Relaxed structures: In0.1875Al0.125Ga0.6875As/In0.5Al0.3125Ga0.1875As0.8125P0.1875 on GaAs(001)

Each layer is strained to the substrate's lattice, and an alloy is one quasirandom cell.

Bulk In0.5Al0.3125Ga0.1875As0.8125P0.1875, strained in its (001) plane (5 Al, 13 As, 3 Ga, 8 In and 3 P atoms), relaxed in r2SCAN+rVV10:
32
Lattice="7.9917 0 0 0 7.9917 0 0 0 12.0158" pbc="T T T"
In 0.085 0.04 0.746
In 3.933 0.041 0.741
In 0.044 3.969 0.687
Ga 3.945 3.965 0.686
As 5.884 4.009 2.139
As 2.105 3.893 2.266
As 6 7.978 2.269
P 2.014 0.101 2.383
Al 2.038 1.985 3.773
In 5.952 2.034 3.822
In 2.062 5.999 3.806
In 5.906 5.958 3.862
As 0.121 2.101 5.255
As 3.869 1.975 5.378
As 0.007 5.907 5.372
P 3.964 6.001 5.486
In 0.07 0.041 6.849
Al 0.038 3.969 6.797
Ga 3.949 4.006 6.768
Al 3.923 7.967 6.817
As 5.985 3.893 8.138
As 5.875 0.099 8.247
As 2.004 3.992 8.256
P 2.121 7.982 8.353
Al 2.041 1.974 9.67
Al 5.953 2.025 9.706
Ga 2.046 6.003 9.675
In 5.966 5.963 9.72
As 0.012 1.983 11.027
As 0.129 6.019 11.145
As 3.981 2.088 11.152
As 3.882 5.914 11.263

A superlattice of the two layers (8 Al, 43 As, 21 Ga, 19 In and 5 P atoms), relaxed in r2SCAN:
96
Lattice="7.9917 0 0 0 7.9917 0 0 0 35.4624" pbc="T T T"
In 0.013 0.029 0.794
Ga 0.026 3.979 0.797
Ga 3.97 4.015 0.806
In 3.987 7.967 0.81
As 6.008 3.981 2.199
As 1.982 3.999 2.251
As 6 0.01 2.409
As 1.994 7.99 2.436
Ga 1.983 2.048 3.73
Ga 6.005 2.053 3.717
Ga 1.969 5.945 3.735
Ga 6.016 5.937 3.691
As 3.998 2.101 5.087
As 4.003 5.892 5.069
As 7.987 2.007 5.162
As 7.977 5.983 5.164
Ga 3.997 4.002 6.57
Ga 7.989 3.996 6.566
In 3.997 7.986 6.585
Al 7.986 7.99 6.588
As 1.994 3.989 7.967
As 5.997 3.996 7.968
As 6.088 0.001 8.107
As 1.898 7.989 8.106
Al 1.978 2.042 9.439
Ga 6.011 2.05 9.438
Ga 1.978 5.938 9.433
Ga 6.012 5.943 9.434
As 3.996 2.096 10.807
As 3.997 5.904 10.806
As 7.99 2.104 10.86
As 7.988 5.895 10.857
In 4.001 0.004 12.322
Ga 4.004 4.001 12.321
In 7.985 0.001 12.373
Ga 7.983 4.001 12.365
As 2.01 4 13.748
As 5.982 4.007 13.783
As 2.023 0.005 13.956
As 5.968 7.989 13.976
Ga 2.012 2.06 15.244
Ga 2.017 5.941 15.243
Ga 5.979 2.049 15.268
Ga 5.971 5.95 15.295
As 0.01 2.028 16.616
As 0.024 5.981 16.625
As 3.985 2.104 16.678
As 3.968 5.903 16.708
In 0.073 0.013 18.242
In 3.944 0.023 18.227
Ga 3.977 3.99 18.198
In 0.019 4.002 18.266
As 5.868 4.011 19.694
As 2.125 3.918 19.763
As 5.996 7.974 19.773
P 2.017 0.085 19.857
Al 2.043 1.983 21.236
In 5.948 2.018 21.331
In 2.068 6.007 21.309
In 5.901 5.971 21.379
As 0.134 2.101 22.727
As 3.856 1.97 22.859
As 0.011 5.909 22.862
P 3.96 6.004 22.986
Ga 3.946 4 24.244
In 0.074 0.047 24.32
Al 0.041 3.964 24.269
Al 3.919 7.971 24.296
As 5.986 3.889 25.603
As 5.876 0.099 25.707
As 2.002 3.989 25.726
P 2.121 7.983 25.816
Al 2.04 1.967 27.124
Ga 2.045 6.007 27.127
Al 5.951 2.018 27.159
In 5.965 5.965 27.174
As 0.012 1.962 28.465
As 3.979 2.076 28.595
As 0.131 6.035 28.587
As 3.878 5.918 28.711
In 0.054 3.964 30.099
Ga 3.936 3.958 30.125
In 0.087 0.042 30.22
In 3.93 0.041 30.211
As 5.899 4.002 31.527
As 2.09 3.88 31.693
As 5.998 7.973 31.736
P 2.016 0.106 31.861
Al 2.026 2.006 33.235
In 5.972 2.066 33.233
In 2.053 5.974 33.235
In 5.925 5.91 33.271
As 0.101 2.108 34.714
As 3.898 2.09 34.776
As 0.004 5.894 34.802
P 3.98 5.892 34.858
